Relaxed structures: P63/m Nb3S4(10-10) on Fm-3m Ir(110)

2 cells of Nb3S4(10-10) on 6 of Ir(110), with [0001] along [1-1-1]; the film is strained by −1.9% and −2.1% in the plane and +1.8% along its normal. The learned potential PET-MAD placed the film on the substrate, for up to three pairs of terminations. DFT then relaxed up to 6 Å on each side of the interface, with the rest of the substrate held and the rest of the film rigid, and the same atoms of each slab alone.

The interface (54 Ir, 24 Nb and 32 S atoms), relaxed in r2SCAN+rVV10:
110
Lattice="5.4201 3.8326 0 -5.4201 7.6652 0 0 0 40.96" pbc="T T F"
Ir -2.705 3.831 6.519
Ir 0.005 3.831 6.519
Ir 2.715 3.831 6.519
Ir -5.415 7.664 6.519
Ir -2.705 7.664 6.519
Ir 0.005 7.664 6.519
Ir -1.351 1.916 7.718
Ir 1.359 1.916 7.718
Ir -4.061 5.748 7.718
Ir -1.351 5.748 7.718
Ir 1.359 5.748 7.718
Ir -1.351 9.581 7.718
Ir -2.708 3.832 9.117
Ir 0.002 3.832 9.117
Ir 2.712 3.832 9.117
Ir -5.418 7.665 9.117
Ir -2.708 7.665 9.117
Ir 0.002 7.665 9.117
Ir -1.355 1.916 10.496
Ir 1.355 1.916 10.496
Ir -4.065 5.748 10.496
Ir -1.355 5.748 10.496
Ir 1.355 5.748 10.496
Ir -1.355 9.581 10.496
Ir 0 0 11.817
Ir -2.71 3.833 11.817
Ir 0 3.833 11.817
Ir 2.71 3.833 11.817
Ir -2.71 7.665 11.817
Ir 0 7.665 11.817
Ir -1.353 1.923 13.143
Ir 1.363 1.915 13.161
Ir -1.356 5.746 13.161
Ir 1.358 5.753 13.166
Ir -1.35 9.574 13.181
Ir 1.352 9.57 13.176
Ir 0.009 3.817 14.486
Ir 2.703 3.838 14.522
Ir 5.406 3.839 14.522
Ir -2.715 7.661 14.539
Ir -2.698 3.837 14.562
Ir 0.002 7.647 14.578
Ir 1.373 1.915 15.91
Ir -1.349 5.748 15.903
Ir 1.364 5.75 15.896
Ir 4.058 5.744 15.928
Ir 1.338 9.56 15.923
Ir -1.331 9.568 15.954
Ir -0.015 3.829 17.099
Ir -2.756 7.663 17.125
Ir 0.026 0.051 17.193
Ir -2.672 3.835 17.208
Ir 2.807 3.843 17.168
Ir -0.065 7.604 17.256
Nb -1.243 2.005 18.712
Nb 1.282 4.358 19.106
S -0.001 6.483 19.352
S -2.616 4.187 19.465
S 0.486 2.567 20.494
S 3.263 4.506 20.595
Nb -0.797 4.725 20.989
Nb 1.738 6.468 21.028
S -2.092 6.389 22.426
S 0.59 8.276 22.429
S -1.838 3.133 22.768
S 0.869 5.002 22.85
S -5.148 7.782 22.958
S -2.449 9.716 22.956
Nb 0.598 2.504 23.18
Nb 3.329 4.441 23.183
Nb -3.831 5.934 24.11
Nb -1.129 7.866 24.133
Nb -1.183 5.058 24.35
Nb 1.528 6.975 24.351
Nb -0.208 0.81 25.316
Nb 2.502 2.726 25.316
S 0.124 3.206 25.512
S 2.834 5.123 25.512
S -3.172 7.883 25.674
S -0.462 9.8 25.674
S -2.92 4.635 26.036
S -0.21 6.551 26.036
Nb -4.15 6.386 27.532
Nb -1.439 8.302 27.532
S -0.14 0.719 27.974
S 2.57 2.635 27.974
S -2.139 6.426 28.955
S 0.571 8.342 28.955
Nb -3.55 8.427 29.403
Nb -0.84 10.343 29.403
S 0.674 2.455 30.988
S 3.384 4.371 30.988
S -4.484 6.869 31.243
S -1.774 8.785 31.243
S -2.342 3.84 31.292
S 0.368 5.757 31.292
Nb -2.028 6.272 31.528
Nb 0.682 8.188 31.528
Nb -1.053 2.019 32.68
Nb 1.657 3.936 32.68
Nb -3.795 8.771 32.832
Nb -1.085 10.688 32.832
Nb -2.787 4.482 33.559
Nb -0.077 6.398 33.559
S -2.431 6.852 33.969
S 0.279 8.768 33.969
S -0.425 4.008 34.252
S 2.285 5.924 34.252
S -0.104 0.675 34.483
S 2.607 2.591 34.483

The strained slab of P63/m Nb3S4(10-10) alone (24 Nb and 32 S atoms), relaxed in r2SCAN+rVV10:
56
Lattice="5.4201 3.8326 0 -5.4201 7.6652 0 0 0 28.8" pbc="T T F"
Nb -1.471 2.581 6.726
Nb 1.239 4.497 6.726
S -2.832 4.506 6.951
S -0.122 6.422 6.951
S 0.587 2.545 8.029
S 3.297 4.461 8.029
Nb -0.852 4.58 8.424
Nb 1.858 6.497 8.424
S -2.076 6.312 9.989
S 0.634 8.229 9.989
S -1.822 3.076 10.341
S 0.888 4.992 10.341
S -5.136 7.765 10.506
S -2.425 9.681 10.506
Nb 0.623 2.495 10.728
Nb 3.333 4.411 10.728
Nb -3.822 5.907 11.673
Nb -1.112 7.823 11.673
Nb -1.163 5.016 11.907
Nb 1.547 6.932 11.907
Nb -0.192 0.774 12.866
Nb 2.518 2.69 12.866
S 0.14 3.17 13.063
S 2.85 5.087 13.063
S -3.156 7.848 13.225
S -0.446 9.764 13.225
S -2.904 4.599 13.586
S -0.194 6.515 13.586
Nb -4.133 6.35 15.082
Nb -1.423 8.266 15.082
S -0.124 0.683 15.525
S 2.586 2.599 15.525
S -2.123 6.39 16.505
S 0.587 8.306 16.505
Nb -3.534 8.391 16.953
Nb -0.824 10.307 16.953
S 0.69 2.419 18.539
S 3.4 4.335 18.539
S -2.326 3.804 18.843
S 0.384 5.721 18.843
S -4.468 6.833 18.794
S -1.758 8.749 18.794
Nb -2.012 6.236 19.079
Nb 0.698 8.152 19.079
Nb -1.037 1.983 20.231
Nb 1.673 3.9 20.231
Nb -3.779 8.735 20.383
Nb -1.069 10.652 20.383
Nb -2.771 4.446 21.11
Nb -0.061 6.363 21.11
S -2.415 6.816 21.52
S 0.295 8.732 21.52
S -0.409 3.972 21.802
S 2.302 5.888 21.802
S -0.087 0.639 22.034
S 2.623 2.555 22.034

The interface (54 Ir, 24 Nb and 32 S atoms), relaxed in r2SCAN+rVV10:
110
Lattice="5.4201 3.8326 0 -5.4201 7.6652 0 0 0 40.96" pbc="T T F"
Ir -2.705 3.831 6.613
Ir 0.005 3.831 6.613
Ir 2.715 3.831 6.613
Ir -5.415 7.664 6.613
Ir -2.705 7.664 6.613
Ir 0.005 7.664 6.613
Ir -1.351 1.916 7.812
Ir 1.359 1.916 7.812
Ir -4.061 5.748 7.812
Ir -1.351 5.748 7.812
Ir 1.359 5.748 7.812
Ir -1.351 9.581 7.812
Ir -2.708 3.832 9.211
Ir 0.002 3.832 9.211
Ir 2.712 3.832 9.211
Ir -5.418 7.665 9.211
Ir -2.708 7.665 9.211
Ir 0.002 7.665 9.211
Ir -1.355 1.916 10.59
Ir 1.355 1.916 10.59
Ir -4.065 5.748 10.59
Ir -1.355 5.748 10.59
Ir 1.355 5.748 10.59
Ir -1.355 9.581 10.59
Ir 0 0 11.911
Ir -2.71 3.833 11.911
Ir 0 3.833 11.911
Ir 2.71 3.833 11.911
Ir -2.71 7.665 11.911
Ir 0 7.665 11.911
Ir 1.355 1.915 13.257
Ir -1.357 5.744 13.252
Ir 4.066 5.741 13.265
Ir 1.358 5.751 13.256
Ir -1.351 9.594 13.266
Ir 1.353 9.576 13.269
Ir 0.005 3.826 14.609
Ir -2.71 7.671 14.571
Ir -0.006 7.663 14.647
Ir 0.002 0.008 14.693
Ir 2.715 3.833 14.68
Ir 2.703 7.658 14.654
Ir -1.347 1.92 15.997
Ir 1.375 1.91 16.012
Ir -4.056 5.742 16.006
Ir -1.368 5.732 15.97
Ir 1.338 5.744 15.969
Ir -1.361 9.609 16.026
Ir -0.006 3.828 17.189
Ir -2.668 7.654 17.208
Ir 2.671 7.647 17.344
Ir -0.042 7.691 17.274
Ir 2.715 3.874 17.393
Ir -5.367 7.633 17.364
S 2.694 5.828 19.041
S -3.046 5.095 19.316
S -0.087 3.854 19.361
S -0.412 7.12 19.431
S 2.938 2.398 19.456
S 0.105 0.577 19.585
Nb -2.963 7.604 19.679
Nb -0.073 9.553 19.716
Nb 1.689 4.321 20.848
Nb -1.15 2.286 20.878
Nb -1.093 5.231 21.01
Nb 1.606 7.101 20.976
Nb -2.024 9.498 21.946
Nb -4.8 7.524 21.975
S -2.389 7.093 22.112
S 0.337 8.964 22.091
S 0.957 2.366 22.335
S 3.66 4.26 22.381
S -2.074 3.724 22.686
S 0.671 5.62 22.688
Nb -0.79 1.951 24.178
Nb 1.921 3.867 24.178
S -4.796 7.62 24.62
S -2.086 9.536 24.62
S -0.082 3.833 25.601
S 2.628 5.749 25.601
Nb 1.334 1.836 26.049
Nb 4.045 3.753 26.049
S -2.84 7.753 27.539
S -0.13 9.669 27.539
S -0.399 1.409 27.9
S 2.312 3.325 27.9
S -2.507 4.411 28.061
S 0.203 6.327 28.061
Nb -0.139 3.927 28.259
Nb 2.572 5.843 28.259
Nb -3.819 6.257 29.222
Nb -1.109 8.174 29.222
Nb 1.66 1.382 29.454
Nb 4.37 3.298 29.454
Nb -2.018 3.715 30.401
Nb 0.692 5.631 30.401
S 0.356 3.233 30.601
S 3.066 5.149 30.601
S -1.765 6.226 30.775
S 0.945 8.143 30.775
S -4.736 7.554 31.143
S -2.026 9.47 31.143
Nb -3.497 5.805 32.651
Nb -0.787 7.721 32.651
S -2.058 3.766 33.035
S 0.652 5.682 33.035
S -2.76 7.634 34.147
S -0.05 9.55 34.147
Nb -1.412 5.726 34.36
Nb 1.298 7.642 34.36

The strained slab of P63/m Nb3S4(10-10) alone (24 Nb and 32 S atoms), relaxed in r2SCAN+rVV10:
56
Lattice="5.4201 3.8326 0 -5.4201 7.6652 0 0 0 28.8" pbc="T T F"
S 0.042 3.824 6.78
S 2.753 5.74 6.78
S -2.969 5.208 6.978
S -0.258 7.124 6.978
S 0.441 0.385 7.251
S 3.151 2.302 7.251
Nb -2.618 7.587 7.665
Nb 0.092 9.503 7.665
Nb -0.892 2.271 8.444
Nb 1.818 4.187 8.444
Nb -0.914 5.177 8.562
Nb 1.796 7.093 8.562
Nb -4.565 7.465 9.692
Nb -1.855 9.382 9.692
S 1.116 2.306 10.001
S 3.826 4.222 10.001
S -2.179 6.966 9.984
S 0.531 8.883 9.984
S -1.855 3.633 10.252
S 0.855 5.549 10.252
Nb -0.673 1.959 11.851
Nb 2.037 3.876 11.851
S -4.679 7.628 12.294
S -1.969 9.544 12.294
S 0.035 3.841 13.274
S 2.745 5.758 13.274
Nb 1.451 1.845 13.723
Nb 4.161 3.761 13.723
S -2.723 7.761 15.213
S -0.013 9.677 15.213
S -0.282 1.417 15.574
S 2.428 3.333 15.574
S -2.391 4.419 15.735
S 0.319 6.335 15.735
Nb -0.022 3.935 15.933
Nb 2.688 5.851 15.933
Nb -3.703 6.266 16.895
Nb -0.993 8.182 16.895
Nb 1.776 1.39 17.128
Nb 4.486 3.306 17.128
Nb -1.901 3.723 18.075
Nb 0.809 5.639 18.075
S 0.472 3.241 18.275
S 3.182 5.157 18.275
S -1.648 6.234 18.449
S 1.062 8.151 18.449
S -4.62 7.562 18.817
S -1.909 9.478 18.817
Nb -3.38 5.813 20.325
Nb -0.67 7.729 20.325
S -1.942 3.774 20.709
S 0.768 5.69 20.709
S -2.643 7.642 21.821
S 0.067 9.558 21.821
Nb -1.295 5.734 22.034
Nb 1.415 7.651 22.034
